Relaxed structures: Fm-3m ZrC(100) on P63/mmc La(0001)

8 cells of ZrC(100) on 7 of La(0001), with [01-1] along [1-100]; the film is strained by −1.4% and −2.4% in the plane and +0.9% along its normal. The learned potential PET-MAD placed the film on the substrate, for up to three pairs of terminations. DFT then relaxed up to 6 Å on each side of the interface, with the rest of the substrate held and the rest of the film rigid, and the same atoms of each slab alone.

The interface (40 C, 28 La and 40 Zr atoms), relaxed in r2SCAN+rVV10:
108
Lattice="0 6.4957 0 -13.1259 -3.2478 0 0 0 34.56" pbc="T T F"
La -13.122 -1.089 6.877
La -9.372 -1.089 6.877
La -5.621 -1.089 6.877
La -11.247 2.159 6.877
La -7.496 2.159 6.877
La -3.746 2.159 6.877
La -1.871 5.407 6.877
La -11.239 -0.012 9.646
La -7.489 -0.012 9.646
La -3.738 -0.012 9.646
La -13.114 3.236 9.646
La -9.364 3.236 9.646
La -5.613 3.236 9.646
La -1.863 3.236 9.646
La -11.351 -2.083 12.616
La -5.663 1.132 12.58
La -1.98 1.146 12.605
La -13.105 1.166 12.638
La -9.39 1.167 12.626
La -7.57 4.363 12.683
La -3.785 4.394 12.691
La -11.197 -0.515 15.636
La -1.757 2.782 15.63
La -0.54 6.049 15.643
La -7.677 -0.373 15.697
La -4.167 -0.436 15.653
La -9.894 2.779 15.665
La -5.63 2.793 15.662
C -10.911 2.849 18.217
C -7.637 2.846 18.212
C -4.371 2.848 18.215
C -1.086 2.849 18.238
C -10.921 -0.402 18.277
C -7.641 -0.403 18.296
C -4.36 -0.405 18.291
C -1.073 6.095 18.254
Zr -12.563 -2.028 18.436
Zr -12.554 1.214 18.433
Zr -2.733 1.215 18.439
Zr -2.726 4.471 18.439
Zr -9.271 -2.023 18.461
Zr -9.27 1.211 18.467
Zr -6.008 1.211 18.474
Zr -6.007 4.476 18.47
C -12.564 -2.027 20.68
C -9.283 -2.03 20.695
C -12.564 1.222 20.678
C -9.284 1.223 20.694
C -6 1.224 20.699
C -2.719 1.223 20.682
C -6 4.466 20.699
C -2.718 4.468 20.683
Zr -1.075 6.093 20.75
Zr -10.93 -0.403 20.756
Zr -7.643 -0.403 20.769
Zr -4.353 -0.403 20.76
Zr -10.923 2.846 20.759
Zr -7.641 2.846 20.775
Zr -4.36 2.845 20.764
Zr -1.082 2.846 20.75
Zr -12.564 -2.026 23.097
Zr -9.283 -2.026 23.097
C -10.924 -0.402 23.097
C -7.642 -0.402 23.097
C -4.361 -0.402 23.097
Zr -12.564 1.222 23.097
Zr -9.283 1.222 23.097
Zr -6.001 1.222 23.097
Zr -2.72 1.222 23.097
C -10.924 2.846 23.097
C -7.642 2.846 23.097
C -4.361 2.846 23.097
C -1.079 2.846 23.097
Zr -6.001 4.47 23.097
Zr -2.72 4.47 23.097
C -1.079 6.094 23.097
Zr -10.925 -0.401 25.433
Zr -7.643 -0.401 25.433
Zr -4.362 -0.401 25.433
Zr -10.925 2.847 25.433
Zr -7.643 2.847 25.433
Zr -4.362 2.847 25.433
Zr -1.08 2.847 25.433
Zr -1.08 6.095 25.433
C -12.568 -2.028 25.474
C -9.286 -2.028 25.474
C -12.568 1.22 25.474
C -9.286 1.22 25.474
C -6.005 1.22 25.474
C -2.723 1.22 25.474
C -6.005 4.468 25.474
C -2.723 4.468 25.474
Zr -12.567 -2.027 27.749
Zr -9.285 -2.027 27.749
Zr -12.567 1.221 27.749
Zr -9.285 1.221 27.749
Zr -6.004 1.221 27.749
Zr -2.722 1.221 27.749
Zr -6.004 4.469 27.749
Zr -2.722 4.469 27.749
C -10.925 -0.405 27.831
C -7.644 -0.405 27.831
C -4.362 -0.405 27.831
C -10.925 2.843 27.831
C -7.644 2.843 27.831
C -4.362 2.843 27.831
C -1.081 2.843 27.831
C -1.081 6.091 27.831

The strained slab of Fm-3m ZrC(100) alone (40 C and 40 Zr atoms), relaxed in r2SCAN+rVV10:
80
Lattice="0 6.4957 0 -13.1259 -3.2478 0 0 0 23.04" pbc="T T F"
C -10.994 -0.246 6.786
C -7.712 -0.246 6.786
C -4.431 -0.246 6.786
C -1.149 -0.246 6.786
C -10.994 3.002 6.786
C -7.712 3.002 6.786
C -4.431 3.002 6.786
C -1.149 3.002 6.786
Zr -12.635 -1.869 6.855
Zr -9.353 -1.869 6.855
Zr -12.635 1.379 6.855
Zr -9.353 1.379 6.855
Zr -6.072 1.379 6.855
Zr -2.79 1.379 6.855
Zr -6.072 4.627 6.855
Zr -2.79 4.627 6.855
C -12.635 -1.869 9.13
C -9.353 -1.869 9.13
C -12.635 1.379 9.13
C -9.353 1.379 9.13
C -6.072 1.379 9.13
C -2.79 1.379 9.13
C -6.072 4.627 9.13
C -2.79 4.627 9.13
Zr -10.994 -0.245 9.167
Zr -7.712 -0.245 9.167
Zr -4.431 -0.245 9.167
Zr -1.149 -0.245 9.167
Zr -10.994 3.003 9.167
Zr -7.712 3.003 9.167
Zr -4.431 3.003 9.167
Zr -1.149 3.003 9.167
Zr -12.634 -1.868 11.521
Zr -9.353 -1.868 11.521
C -10.994 -0.245 11.521
C -7.712 -0.244 11.521
C -4.431 -0.244 11.521
C -1.149 -0.244 11.521
Zr -12.634 1.379 11.521
Zr -9.353 1.379 11.521
Zr -6.071 1.379 11.521
Zr -2.79 1.379 11.521
C -10.994 3.003 11.521
C -7.712 3.003 11.521
C -4.431 3.003 11.521
C -1.149 3.003 11.521
Zr -6.071 4.627 11.521
Zr -2.79 4.627 11.521
C -12.638 -1.87 13.898
C -9.356 -1.87 13.898
Zr -10.995 -0.243 13.856
Zr -7.713 -0.243 13.856
Zr -4.432 -0.243 13.856
Zr -1.15 -0.243 13.856
C -12.638 1.378 13.898
C -9.356 1.378 13.898
C -6.075 1.378 13.898
C -2.793 1.378 13.898
Zr -10.995 3.005 13.856
Zr -7.713 3.005 13.856
Zr -4.432 3.004 13.856
Zr -1.15 3.005 13.856
C -6.075 4.626 13.898
C -2.793 4.626 13.898
Zr -12.637 -1.869 16.173
Zr -9.355 -1.869 16.173
Zr -12.637 1.378 16.173
Zr -9.355 1.378 16.173
Zr -6.074 1.378 16.173
Zr -2.792 1.378 16.173
Zr -6.074 4.626 16.173
Zr -2.792 4.626 16.173
C -10.995 -0.247 16.254
C -7.713 -0.247 16.254
C -4.432 -0.247 16.254
C -1.151 -0.247 16.254
C -10.995 3.001 16.254
C -7.713 3.001 16.254
C -4.432 3.001 16.254
C -1.151 3.001 16.254
